Relaxed structures: Pbcm CaNb2O4(100) on F-43m InAs(100)

1 cell of CaNb2O4(100) on 4 of InAs(100), with [001] along [001]; the film is strained by +4.4% and +2.5% in the plane and −1.5% along its normal. The learned potential PET-MAD placed the film on the substrate, for up to three pairs of terminations. DFT then relaxed up to 6 Å on each side of the interface, with the rest of the substrate held and the rest of the film rigid, and the same atoms of each slab alone.

The interface (32 As, 20 Ca, 32 In, 40 Nb and 80 O atoms), relaxed in r2SCAN+rVV10:
204
Lattice="4.3047 4.3047 0 -8.6093 8.6093 0 0 0 64" pbc="T T F"
In -4.298 4.301 7.427
In -8.603 8.605 7.427
As -1.806 4.308 7.552
As 1.816 4.307 7.552
As -6.111 8.613 7.552
As -2.489 8.612 7.552
In -2.152 2.154 9.152
In 2.153 2.156 9.153
In -6.457 6.458 9.152
In -2.151 6.461 9.153
As 0 2.145 10.688
As -4.305 6.45 10.688
As 0 6.464 10.689
As -4.304 10.768 10.689
In 0 0 12.198
In -4.305 4.305 12.198
In 0 4.305 12.198
In -4.305 8.609 12.198
As -2.152 4.305 13.72
As 2.152 4.305 13.72
As -6.457 8.609 13.72
As -2.152 8.609 13.72
In -2.152 2.152 15.242
In 2.152 2.152 15.242
In -6.457 6.457 15.242
In -2.152 6.457 15.242
As 0 2.152 16.764
As -4.305 6.457 16.764
As 0 6.457 16.764
As -4.305 10.762 16.764
In 0 0 18.285
In -4.305 4.305 18.285
In 0 4.305 18.285
In -4.305 8.609 18.285
As -2.152 4.305 19.807
As 2.152 4.305 19.807
As -6.457 8.609 19.807
As -2.152 8.609 19.807
In -2.152 2.152 21.329
In 2.152 2.152 21.329
In -6.457 6.457 21.329
In -2.152 6.457 21.329
As 0 2.152 22.851
As -4.305 6.457 22.851
As 0 6.457 22.851
As -4.305 10.762 22.851
In 0 0 24.373
In -4.305 4.305 24.373
In 0 4.305 24.373
In -4.305 8.609 24.373
As -6.435 8.411 25.787
As -2.17 4.441 25.947
As 2.113 4.501 25.86
As -2.143 8.593 25.991
In -6.384 10.729 26.884
In 1.935 6.659 27.53
In -6.172 6.45 27.568
In -2.243 6.492 27.705
As 0.076 1.505 28.407
As -4.448 10.852 28.608
In 0.362 3.967 29.227
As -0.022 6.491 29.348
As -4.305 6.387 29.396
In -3.067 8.914 30.328
Nb -8.451 8.54 30.476
Nb -6.366 10.686 30.456
O 2.448 4.111 31.243
O 0.282 1.904 31.317
O -6.589 8.706 31.273
O -4.431 10.908 31.375
Ca -5.236 7.25 32.623
Ca 1.058 5.467 32.729
Nb -7.479 9.658 32.929
Nb -5.319 11.797 32.917
O -0.9 0.902 33.717
O 1.271 3.08 33.713
O -1.133 5.462 33.692
O -3.082 7.321 33.687
O -7.611 7.642 33.733
O 0.999 7.595 33.7
O -0.899 9.496 33.695
O -5.488 9.785 33.729
Nb -3.213 5.356 34.399
Nb -1.001 7.446 34.391
Ca -3.221 9.626 34.542
Ca -1.005 3.188 34.568
Nb -8.564 8.574 35.391
Nb -6.415 10.729 35.391
O -2.312 4.461 36.044
O -1.911 8.357 36.028
O -4.088 6.234 36.096
O -0.136 6.586 36.099
O 0.192 1.967 36.168
O 2.374 4.09 36.221
O -6.593 8.753 36.222
O -4.413 10.871 36.162
Nb -2.113 6.414 36.895
Nb 0.04 8.566 36.896
Ca 1.087 5.372 37.68
Ca -5.314 7.457 37.678
Nb -7.524 9.678 37.826
Nb -5.308 11.761 37.826
O 1.259 3.081 38.649
O -3.296 3.324 38.572
O 3.378 5.205 38.65
O -1.177 5.447 38.572
O -3.046 7.383 38.567
O -0.928 9.507 38.568
O -7.601 7.626 38.652
O -5.481 9.75 38.653
Nb -3.22 5.372 39.396
Nb -1.003 7.456 39.396
Ca -1.008 3.152 39.541
Ca -3.22 9.675 39.542
Nb -8.567 8.568 40.326
Nb -6.416 10.721 40.326
O -2.289 4.44 41.027
O -1.934 8.392 41.02
O 0.192 1.959 41.113
O -4.114 6.264 41.076
O -0.108 6.569 41.08
O -4.413 10.872 41.118
O 2.372 4.09 41.168
O -6.593 8.745 41.169
Nb -2.113 6.414 41.868
Nb 0.04 8.566 41.868
Ca 1.087 5.372 42.653
Ca -5.314 7.457 42.65
Nb -7.524 9.678 42.798
Nb -5.308 11.761 42.798
O -3.296 3.324 43.544
O -1.177 5.447 43.544
O -3.046 7.383 43.539
O -0.928 9.507 43.541
O 1.259 3.081 43.622
O 3.378 5.205 43.622
O -7.601 7.626 43.625
O -5.481 9.75 43.626
Nb -3.22 5.372 44.369
Nb -1.003 7.456 44.368
Ca -1.008 3.152 44.514
Ca -3.22 9.675 44.514
Nb -8.567 8.568 45.298
Nb -6.416 10.721 45.298
O -2.289 4.44 46
O -4.114 6.264 46.049
O -1.934 8.392 45.993
O 0.192 1.959 46.086
O 2.372 4.09 46.141
O -0.108 6.569 46.053
O -6.593 8.745 46.141
O -4.413 10.872 46.09
Nb -2.113 6.414 46.84
Nb 0.04 8.566 46.84
Ca 1.087 5.372 47.625
Ca -5.314 7.457 47.623
Nb -7.524 9.678 47.771
Nb -5.308 11.761 47.77
O -3.296 3.324 48.517
O -1.177 5.447 48.517
O -3.046 7.383 48.511
O -0.928 9.507 48.513
O 1.259 3.081 48.594
O 3.378 5.205 48.594
O -7.601 7.626 48.597
O -5.481 9.75 48.598
Nb -3.22 5.372 49.341
Nb -1.003 7.456 49.341
Ca -1.008 3.152 49.486
Ca -3.22 9.675 49.486
Nb -8.567 8.568 50.27
Nb -6.416 10.721 50.271
O -2.286 4.44 50.976
O -4.112 6.266 51.011
O -0.108 6.566 51.012
O -1.934 8.392 50.974
O 0.203 1.95 51.075
O 2.384 4.077 51.107
O -6.601 8.758 51.106
O -4.423 10.883 51.076
Nb -4.263 4.263 51.794
Nb -2.111 6.415 51.794
Ca 1.108 5.35 52.581
Ca -5.33 7.484 52.578
Nb -7.522 9.675 52.74
Nb -5.307 11.765 52.741
O -0.918 0.92 53.474
O 1.228 3.071 53.472
O -3.301 3.33 53.479
O -1.174 5.458 53.479
O -3.044 7.377 53.477
O -0.915 9.505 53.477
O -5.452 9.757 53.472
O -3.3 11.906 53.471
Ca -0.976 3.126 54.246
Ca -3.242 9.7 54.239
Nb -3.201 5.359 54.29
Nb -1.013 7.475 54.29
O -2.251 4.409 55.979
O -4.07 6.229 56.028
O -0.142 6.606 56.029
O -1.964 8.429 55.98
Nb -4.26 4.266 56.593
Nb -2.107 6.42 56.592

The strained slab of Pbcm CaNb2O4(100) alone (20 Ca, 40 Nb and 80 O atoms), relaxed in r2SCAN+rVV10:
140
Lattice="4.3047 4.3047 0 -8.6093 8.6093 0 0 0 40.32" pbc="T T F"
Nb -6.445 10.717 7.111
Nb -4.292 12.869 7.111
O 0.214 1.906 7.757
O 2.314 4.111 7.845
O -6.593 8.713 7.845
O -4.494 10.919 7.756
Ca 1.066 5.358 9.504
Ca -5.346 7.465 9.503
Nb -7.54 9.661 9.462
Nb -5.348 11.773 9.461
O 1.227 3.075 10.302
O 3.35 5.197 10.302
O -1.179 5.464 10.274
O -3.102 7.358 10.273
O 0.959 7.602 10.274
O -0.935 9.524 10.273
O -5.506 9.748 10.301
O -3.324 11.931 10.302
Nb -3.246 5.364 10.977
Nb -1.035 7.458 10.977
Ca -1.047 3.166 11.165
Ca -3.233 9.656 11.164
Nb -6.444 10.717 11.958
Nb -4.292 12.869 11.958
O -2.344 4.462 12.618
O -1.937 8.36 12.617
O 0.163 1.958 12.74
O -4.121 6.239 12.67
O -0.161 6.583 12.671
O -4.442 10.866 12.741
O 2.343 4.082 12.791
O -6.622 8.742 12.791
Nb -2.142 6.411 13.472
Nb 0.011 8.564 13.473
Ca 1.058 5.369 14.258
Ca -5.342 7.454 14.255
Nb 1.057 1.066 14.403
Nb -5.336 11.759 14.403
O -1.205 5.444 15.149
O -3.074 7.38 15.144
O 0.98 7.626 15.149
O -0.956 9.504 15.145
O 1.23 3.079 15.226
O 3.35 5.203 15.227
O -5.51 9.748 15.23
O -3.325 11.928 15.229
Nb -3.248 5.369 15.974
Nb -1.032 7.453 15.973
Ca -1.037 3.149 16.118
Ca -3.249 9.672 16.119
Nb -6.445 10.718 16.903
Nb -4.291 12.87 16.903
O -2.318 4.437 17.604
O -1.962 8.389 17.598
O 0.163 1.956 17.691
O 2.344 4.087 17.746
O -4.143 6.261 17.654
O -0.137 6.567 17.657
O -6.622 8.743 17.746
O -4.441 10.87 17.695
Nb -2.142 6.411 18.445
Nb 0.011 8.564 18.445
Ca 1.058 5.369 19.23
Ca -5.342 7.454 19.228
Nb 1.057 1.066 19.375
Nb -5.336 11.759 19.375
O -1.205 5.444 20.121
O -3.074 7.38 20.116
O 0.98 7.626 20.122
O -0.956 9.504 20.118
O 1.23 3.079 20.199
O 3.35 5.203 20.199
O -5.51 9.748 20.203
O -3.325 11.928 20.202
Nb -3.248 5.369 20.946
Nb -1.032 7.453 20.946
Ca -1.037 3.149 21.091
Ca -3.249 9.672 21.091
Nb -6.445 10.718 21.876
Nb -4.291 12.87 21.875
O -2.318 4.437 22.577
O -4.143 6.261 22.626
O -0.137 6.567 22.63
O -1.962 8.389 22.57
O 0.163 1.956 22.663
O 2.344 4.087 22.718
O -6.622 8.743 22.718
O -4.441 10.87 22.667
Nb -2.142 6.411 23.417
Nb 0.011 8.564 23.418
Ca 1.058 5.369 24.202
Ca -5.342 7.454 24.2
Nb 1.057 1.066 24.348
Nb -5.336 11.759 24.347
O -1.205 5.444 25.094
O -3.074 7.38 25.089
O 0.98 7.626 25.094
O -0.956 9.504 25.09
O 1.23 3.079 25.171
O 3.35 5.203 25.172
O -5.51 9.748 25.175
O -3.325 11.928 25.174
Nb -3.248 5.369 25.918
Nb -1.032 7.453 25.918
Ca -1.037 3.149 26.063
Ca -3.249 9.672 26.064
Nb -6.445 10.718 26.848
Nb -4.291 12.87 26.847
O -2.314 4.437 27.553
O -4.14 6.264 27.588
O -0.136 6.564 27.589
O -1.962 8.389 27.551
O 0.175 1.947 27.652
O 2.355 4.074 27.684
O -6.63 8.755 27.683
O -4.452 10.88 27.653
Nb -2.139 6.412 28.372
Nb 0.013 8.565 28.371
Ca 1.079 5.347 29.158
Ca -5.358 7.481 29.155
Nb 1.059 1.063 29.318
Nb -5.335 11.762 29.318
O 1.2 3.068 30.049
O -5.481 9.755 30.049
O -3.329 11.903 30.048
O 3.358 5.222 30.051
O -1.202 5.455 30.056
O -3.072 7.374 30.055
O 0.975 7.632 30.056
O -0.944 9.502 30.054
Ca -1.004 3.124 30.823
Ca -3.271 9.697 30.816
Nb -3.23 5.356 30.867
Nb -1.041 7.473 30.867
O -2.279 4.407 32.556
O -4.098 6.227 32.605
O -0.171 6.604 32.606
O -1.993 8.426 32.558
Nb -2.136 6.418 33.17
Nb 0.016 8.568 33.17

The interface (32 As, 20 Ca, 32 In, 40 Nb and 80 O atoms), relaxed in r2SCAN+rVV10:
204
Lattice="4.3047 4.3047 0 -8.6093 8.6093 0 0 0 64" pbc="T T F"
In -4.298 4.301 7.381
In -8.603 8.605 7.381
As -1.806 4.308 7.506
As 1.816 4.307 7.506
As -6.111 8.613 7.506
As -2.489 8.612 7.506
In -2.152 2.154 9.106
In 2.153 2.156 9.107
In -6.457 6.458 9.106
In -2.151 6.461 9.107
As 0 2.145 10.642
As -4.305 6.45 10.642
As 0 6.464 10.643
As -4.304 10.768 10.643
In 0 0 12.152
In -4.305 4.305 12.152
In 0 4.305 12.152
In -4.305 8.609 12.152
As -2.152 4.305 13.674
As 2.152 4.305 13.674
As -6.457 8.609 13.674
As -2.152 8.609 13.674
In -2.152 2.152 15.195
In 2.152 2.152 15.195
In -6.457 6.457 15.195
In -2.152 6.457 15.195
As 0 2.152 16.718
As -4.305 6.457 16.718
As 0 6.457 16.718
As -4.305 10.762 16.718
In 0 0 18.239
In -4.305 4.305 18.239
In 0 4.305 18.239
In -4.305 8.609 18.239
As -2.152 4.305 19.761
As 2.152 4.305 19.761
As -6.457 8.609 19.761
As -2.152 8.609 19.761
In -2.152 2.152 21.283
In 2.152 2.152 21.283
In -6.457 6.457 21.283
In -2.152 6.457 21.283
As 0 2.152 22.805
As -4.305 6.457 22.805
As 0 6.457 22.805
As -4.305 10.762 22.805
In 0 0 24.327
In -4.305 4.305 24.327
In 0 4.305 24.327
In -4.305 8.609 24.327
As -2.125 4.11 25.75
As 2.149 4.302 25.915
As -6.47 8.773 25.858
As -2.195 8.801 25.86
In -1.919 6.398 26.888
In -1.923 2.129 27.512
In -6.596 6.754 27.499
In 2.099 2.206 27.591
As -4.161 5.869 28.352
As -0.088 6.643 28.721
In -3.597 8.415 28.864
As -4.338 10.848 29.224
As 0.002 1.954 29.261
In 0.94 4.324 30.212
Nb -4.314 4.453 30.523
Nb -2.083 6.578 30.513
O -2.417 4.566 31.269
O -1.944 8.57 31.348
O -4.063 6.502 31.384
O -0.133 6.834 31.471
Ca -2.096 2.308 32.231
Ca -4.226 8.814 32.285
Nb -3.216 5.552 32.99
Nb -1.061 7.709 33.015
O -0.871 1.059 33.704
O -5.545 10.031 33.687
O 1.263 3.202 33.777
O -3.365 3.573 33.772
O -5.179 5.377 33.824
O -1.256 5.728 33.82
O -3.057 7.55 33.777
O -7.699 7.87 33.778
Nb 1.092 1.238 34.407
Nb 3.245 3.395 34.402
Ca 0.074 4.412 35.238
Ca -6.499 6.688 35.254
Nb -4.263 4.455 35.447
Nb -2.164 6.648 35.447
O 0.153 2.152 36.135
O 2.332 4.333 36.131
O -6.578 8.94 36.136
O -4.457 11.066 36.134
O -2.253 4.611 36.254
O -4.175 6.491 36.255
O -0.123 6.744 36.252
O -2.002 8.662 36.255
Nb 0.046 0.133 36.976
Nb 2.134 2.354 36.976
Ca -2.171 2.353 37.122
Ca -4.264 8.743 37.121
Nb -3.214 5.55 37.906
Nb -1.062 7.703 37.906
O -0.884 1.069 38.6
O -5.545 10.032 38.607
O 1.24 3.246 38.656
O -3.364 3.55 38.698
O -5.188 5.377 38.748
O -1.239 5.728 38.749
O -3.063 7.55 38.693
O -7.668 7.856 38.66
Nb 1.089 1.244 39.448
Nb 3.241 3.396 39.448
Ca 0.04 4.439 40.23
Ca -6.473 6.659 40.233
Nb -4.258 4.439 40.378
Nb -2.17 6.66 40.378
O 0.122 2.185 41.121
O 2.308 4.365 41.119
O -6.552 8.916 41.124
O -4.432 11.038 41.124
O -2.247 4.608 41.205
O -4.182 6.492 41.202
O -0.127 6.733 41.206
O -1.997 8.673 41.202
Nb 0.046 0.133 41.948
Nb 2.134 2.354 41.949
Ca -2.171 2.353 42.094
Ca -4.264 8.743 42.093
Nb -3.214 5.55 42.878
Nb -1.062 7.703 42.878
O -0.884 1.069 43.573
O 1.24 3.246 43.629
O -7.668 7.856 43.633
O -5.545 10.032 43.58
O -3.364 3.55 43.67
O -5.188 5.377 43.721
O -1.239 5.728 43.721
O -3.063 7.55 43.666
Nb 1.089 1.244 44.42
Nb 3.241 3.396 44.42
Ca 0.04 4.439 45.203
Ca -6.473 6.659 45.205
Nb -4.258 4.439 45.35
Nb -2.17 6.66 45.351
O 0.122 2.185 46.093
O 2.308 4.365 46.091
O -6.552 8.916 46.097
O -4.432 11.038 46.096
O -2.247 4.608 46.177
O -4.182 6.492 46.174
O -0.127 6.733 46.178
O -1.997 8.673 46.174
Nb 0.046 0.133 46.921
Nb 2.134 2.354 46.921
Ca -2.171 2.353 47.066
Ca -4.264 8.743 47.066
Nb -3.214 5.55 47.85
Nb -1.062 7.703 47.851
O -0.884 1.069 48.545
O 1.24 3.246 48.601
O -3.364 3.55 48.642
O -3.063 7.55 48.638
O -7.668 7.856 48.605
O -5.545 10.032 48.552
O -5.188 5.377 48.693
O -1.239 5.728 48.694
Nb 1.089 1.244 49.393
Nb 3.241 3.396 49.392
Ca 0.04 4.439 50.175
Ca -6.473 6.659 50.178
Nb -4.258 4.439 50.323
Nb -2.17 6.66 50.323
O 0.13 2.188 51.05
O 2.301 4.357 51.049
O -6.556 8.914 51.052
O -4.422 11.049 51.052
O -2.264 4.628 51.164
O -4.163 6.473 51.164
O -0.137 6.754 51.164
O -1.985 8.653 51.165
Nb 0.034 0.151 51.853
Nb 2.149 2.339 51.853
Ca -2.196 2.378 52.036
Ca -4.233 8.724 52.036
Nb -3.217 5.548 52.865
Nb -1.064 7.699 52.867
O -0.889 1.078 53.505
O 1.261 3.232 53.521
O -3.381 3.558 53.528
O -3.053 7.535 53.529
O -7.684 7.874 53.523
O -5.535 10.025 53.506
O -5.191 5.371 53.63
O -1.239 5.722 53.626
Nb 1.093 1.248 54.315
Nb 3.246 3.4 54.313
Ca 0.059 4.427 54.924
Ca -6.484 6.678 54.927
O 2.258 4.285 56.048
O -4.37 11.13 56.048
O 0.216 2.238 56.052
O -6.636 8.872 56.051
Nb -0.038 0.224 56.647
Nb 2.225 2.277 56.645

The strained slab of Pbcm CaNb2O4(100) alone (20 Ca, 40 Nb and 80 O atoms), relaxed in r2SCAN+rVV10:
140
Lattice="4.3047 4.3047 0 -8.6093 8.6093 0 0 0 40.32" pbc="T T F"
Nb -4.338 4.511 7.107
Nb -2.115 6.591 7.107
O -2.354 4.573 7.82
O -4.099 6.53 7.819
O -0.094 6.832 7.82
O -2.053 8.576 7.82
Ca -2.206 2.381 8.89
Ca -4.247 8.724 8.89
Nb -3.227 5.552 9.495
Nb -1.075 7.704 9.495
O -0.903 1.071 10.176
O -5.554 10.026 10.178
O 1.243 3.226 10.271
O -3.399 3.571 10.298
O -5.202 5.373 10.325
O -1.254 5.73 10.326
O -3.055 7.532 10.297
O -7.704 7.87 10.271
Nb 1.075 1.245 10.93
Nb 3.227 3.397 10.93
Ca 0.069 4.405 11.772
Ca -6.527 6.694 11.772
Nb -4.289 4.46 11.957
Nb -2.167 6.643 11.958
O 0.131 2.159 12.643
O 2.313 4.343 12.643
O -6.589 8.94 12.644
O -4.467 11.061 12.644
O -2.273 4.611 12.759
O -4.184 6.491 12.758
O -0.137 6.748 12.76
O -2.017 8.659 12.759
Nb 0.031 0.135 13.487
Nb 2.119 2.356 13.487
Ca -2.186 2.354 13.633
Ca -4.279 8.745 13.632
Nb -3.229 5.552 14.416
Nb -1.078 7.705 14.417
O -0.899 1.071 15.111
O -5.56 10.034 15.118
O 1.225 3.248 15.167
O -3.379 3.552 15.209
O -3.079 7.552 15.204
O -7.684 7.858 15.171
O -5.203 5.378 15.259
O -1.254 5.73 15.26
Nb 1.074 1.246 15.959
Nb 3.226 3.398 15.959
Ca 0.025 4.441 16.741
Ca -6.489 6.66 16.744
Nb -4.273 4.441 16.889
Nb -2.185 6.662 16.889
O 0.107 2.187 17.632
O 2.293 4.367 17.63
O -6.567 8.918 17.635
O -4.447 11.04 17.635
O -2.262 4.61 17.715
O -4.197 6.494 17.713
O -0.143 6.735 17.717
O -2.012 8.675 17.713
Nb 0.031 0.135 18.459
Nb 2.119 2.356 18.46
Ca -2.186 2.354 18.605
Ca -4.279 8.745 18.604
Nb -3.229 5.552 19.389
Nb -1.078 7.705 19.389
O -0.899 1.071 20.084
O 1.225 3.248 20.14
O -7.684 7.858 20.144
O -5.56 10.034 20.091
O -3.379 3.552 20.181
O -5.203 5.378 20.232
O -1.254 5.73 20.232
O -3.079 7.552 20.177
Nb 1.074 1.246 20.931
Nb 3.226 3.398 20.931
Ca 0.025 4.441 21.714
Ca -6.489 6.66 21.716
Nb -4.273 4.441 21.861
Nb -2.185 6.662 21.862
O 0.107 2.187 22.604
O 2.293 4.367 22.602
O -6.567 8.918 22.608
O -4.447 11.04 22.607
O -2.262 4.61 22.688
O -4.197 6.494 22.685
O -0.143 6.735 22.689
O -2.012 8.675 22.685
Nb 0.031 0.135 23.432
Nb 2.119 2.356 23.432
Ca -2.186 2.354 23.577
Ca -4.279 8.745 23.577
Nb -3.229 5.552 24.361
Nb -1.078 7.705 24.362
O -0.899 1.071 25.056
O 1.225 3.248 25.112
O -3.079 7.552 25.149
O -7.684 7.858 25.116
O -5.56 10.034 25.063
O -3.379 3.552 25.153
O -5.203 5.378 25.204
O -1.254 5.73 25.204
Nb 1.074 1.246 25.904
Nb 3.226 3.398 25.903
Ca 0.025 4.441 26.686
Ca -6.489 6.66 26.689
Nb -4.273 4.441 26.834
Nb -2.185 6.662 26.834
O 0.115 2.191 27.561
O 2.286 4.359 27.56
O -6.571 8.916 27.563
O -4.438 11.05 27.563
O -2.279 4.63 27.675
O -4.178 6.476 27.675
O -0.152 6.756 27.675
O -2 8.655 27.676
Nb 0.018 0.153 28.364
Nb 2.134 2.341 28.364
Ca -2.211 2.38 28.547
Ca -4.248 8.726 28.547
Nb -3.232 5.55 29.376
Nb -1.079 7.701 29.377
O -0.905 1.08 30.016
O 1.245 3.234 30.032
O -3.396 3.56 30.039
O -3.068 7.537 30.04
O -7.699 7.876 30.034
O -5.55 10.027 30.017
O -5.206 5.373 30.142
O -1.254 5.724 30.137
Nb 1.077 1.25 30.826
Nb 3.231 3.402 30.825
Ca 0.044 4.429 31.435
Ca -6.499 6.68 31.438
O 0.201 2.24 32.563
O 2.243 4.287 32.559
O -6.651 8.874 32.562
O -4.385 11.132 32.559
Nb -0.053 0.226 33.158
Nb 2.21 2.279 33.156

The interface (32 As, 20 Ca, 32 In, 40 Nb and 80 O atoms), relaxed in r2SCAN+rVV10:
204
Lattice="4.3047 4.3047 0 -8.6093 8.6093 0 0 0 67.2" pbc="T T F"
As 2.148 4.309 7.68
As -2.156 8.614 7.68
In 2.151 2.656 9.597
In 2.152 5.948 9.611
In -2.154 6.961 9.597
In -2.152 10.253 9.611
As -0.005 6.462 11.049
As -4.31 10.766 11.049
As 0.004 2.158 11.051
As -4.301 6.463 11.051
In -4.281 4.311 12.598
In -0.024 4.31 12.598
In -8.585 8.616 12.598
In -4.329 8.615 12.598
As -2.152 4.305 14.11
As 2.152 4.305 14.11
As -6.457 8.609 14.11
As -2.152 8.609 14.11
In -2.152 2.152 15.632
In 2.152 2.152 15.632
In -6.457 6.457 15.632
In -2.152 6.457 15.632
As 0 2.152 17.154
As -4.305 6.457 17.154
As 0 6.457 17.154
As -4.305 10.762 17.154
In 0 0 18.676
In -4.305 4.305 18.676
In 0 4.305 18.676
In -4.305 8.609 18.676
As -2.152 4.305 20.198
As 2.152 4.305 20.198
As -6.457 8.609 20.198
As -2.152 8.609 20.198
In -2.152 2.152 21.72
In 2.152 2.152 21.72
In -6.457 6.457 21.72
In -2.152 6.457 21.72
As 0 2.152 23.242
As -4.305 6.457 23.242
As 0 6.457 23.242
As -4.305 10.762 23.242
In 0 0 24.764
In -4.305 4.305 24.764
In 0 4.305 24.764
In -4.305 8.609 24.764
As -2.152 4.305 26.286
As 2.152 4.305 26.286
As -6.457 8.609 26.286
As -2.152 8.609 26.286
In -2.156 6.457 27.776
In -2.156 10.762 27.775
In 2.147 2.167 27.852
In 2.148 6.443 27.852
As -4.309 6.455 29.244
As -0.061 6.581 29.364
As -4.253 10.634 29.361
As -0.005 2.154 29.452
In -0.762 4.434 30.663
In -7.866 8.479 30.66
In -3.975 8.45 30.948
In -0.348 8.765 30.949
As -2.493 4.278 32.499
As -6.136 8.639 32.494
Nb -4.316 6.458 33.361
Nb -2.164 8.61 33.436
O -2.333 6.768 34.158
O -1.997 10.454 34.154
O -4.078 8.447 34.254
O -0.252 8.775 34.256
Ca -3.087 3.179 35.579
Ca -5.555 9.735 35.578
Nb -3.22 7.527 35.847
Nb -1.114 9.697 35.846
O 0.931 1.203 36.609
O -0.966 3.103 36.609
O 3.067 3.333 36.598
O 1.202 5.277 36.597
O -3.385 5.504 36.636
O -5.257 7.416 36.633
O -1.216 7.684 36.656
O -3.12 9.54 36.654
Nb 1.093 3.196 37.312
Nb 3.176 5.416 37.312
Ca -1.08 5.409 37.48
Ca -3.26 11.814 37.48
Nb -4.321 6.461 38.307
Nb -2.169 8.613 38.316
O 1.96 2.33 39.017
O 0.187 4.105 38.954
O 4.08 4.508 38.956
O 2.308 6.284 39.016
O -2.318 6.607 39.087
O -4.143 8.433 39.142
O -0.195 8.793 39.143
O -2.02 10.619 39.086
Nb -0.019 2.155 39.814
Nb 2.133 4.308 39.814
Ca 1.085 7.502 40.596
Ca -5.429 9.722 40.599
Nb -3.214 7.503 40.744
Nb -1.125 9.724 40.744
O 0.917 1.188 41.49
O -0.952 3.124 41.485
O 3.102 3.37 41.49
O 1.166 5.248 41.487
O -3.388 5.492 41.572
O -5.257 7.432 41.568
O -1.202 7.671 41.571
O -3.137 9.556 41.568
Nb 1.091 3.197 42.315
Nb 3.179 5.418 42.315
Ca -1.127 5.416 42.46
Ca -3.219 11.807 42.459
Nb -4.323 6.462 43.245
Nb -2.169 8.613 43.244
O 0.16 4.133 43.939
O 4.109 4.486 43.946
O 1.985 2.311 43.999
O 2.284 6.309 43.995
O -2.319 6.613 44.036
O -2.019 10.614 44.032
O -4.144 8.44 44.087
O -0.195 8.791 44.087
Nb -0.019 2.155 44.786
Nb 2.133 4.308 44.786
Ca 1.085 7.502 45.569
Ca -5.429 9.722 45.571
Nb -3.214 7.503 45.716
Nb -1.125 9.724 45.717
O 0.917 1.188 46.462
O -0.952 3.124 46.458
O 3.102 3.37 46.463
O 1.166 5.248 46.459
O -3.388 5.492 46.544
O -5.257 7.432 46.54
O -1.202 7.671 46.543
O -3.137 9.556 46.54
Nb 1.091 3.197 47.287
Nb 3.179 5.418 47.287
Ca -1.127 5.416 47.432
Ca -3.219 11.807 47.432
Nb -4.323 6.462 48.217
Nb -2.169 8.613 48.216
O 0.16 4.133 48.911
O 4.109 4.486 48.918
O 1.985 2.311 48.971
O 2.284 6.309 48.967
O -2.319 6.613 49.008
O -2.019 10.614 49.004
O -4.144 8.44 49.059
O -0.195 8.791 49.06
Nb -0.019 2.155 49.758
Nb 2.133 4.308 49.759
Ca 1.085 7.502 50.541
Ca -5.429 9.722 50.544
Nb -3.214 7.503 50.689
Nb -1.125 9.724 50.689
O 0.917 1.188 51.435
O -0.952 3.124 51.43
O 3.102 3.37 51.435
O 1.166 5.248 51.431
O -3.388 5.492 51.517
O -5.257 7.432 51.513
O -1.202 7.671 51.515
O -3.137 9.556 51.513
Nb 1.091 3.197 52.259
Nb 3.179 5.418 52.26
Ca -1.127 5.416 52.405
Ca -3.219 11.807 52.404
Nb -4.323 6.462 53.189
Nb -2.169 8.613 53.189
O 1.986 2.307 53.931
O 0.16 4.133 53.892
O 4.113 4.486 53.895
O 2.286 6.312 53.929
O -2.329 6.624 53.995
O -4.132 8.427 54.025
O -0.203 8.804 54.024
O -2.008 10.605 53.993
Nb -0.017 2.156 54.713
Nb 2.135 4.308 54.713
Ca 1.068 7.529 55.496
Ca -5.408 9.7 55.499
Nb -3.213 7.506 55.66
Nb -1.123 9.721 55.659
O 0.92 1.199 56.397
O -0.95 3.118 56.396
O 3.098 3.376 56.397
O 1.178 5.246 56.395
O -3.359 5.498 56.391
O -5.287 7.421 56.39
O -1.207 7.647 56.389
O -3.129 9.575 56.392
Nb 1.081 3.217 57.209
Ca -1.149 5.441 57.157
Nb 3.197 5.405 57.208
Ca -3.187 11.782 57.165
O 1.951 2.347 58.947
O 0.13 4.17 58.899
O 4.148 4.455 58.898
O 2.329 6.275 58.947
Nb -0.013 2.161 59.511
Nb 2.138 4.312 59.511
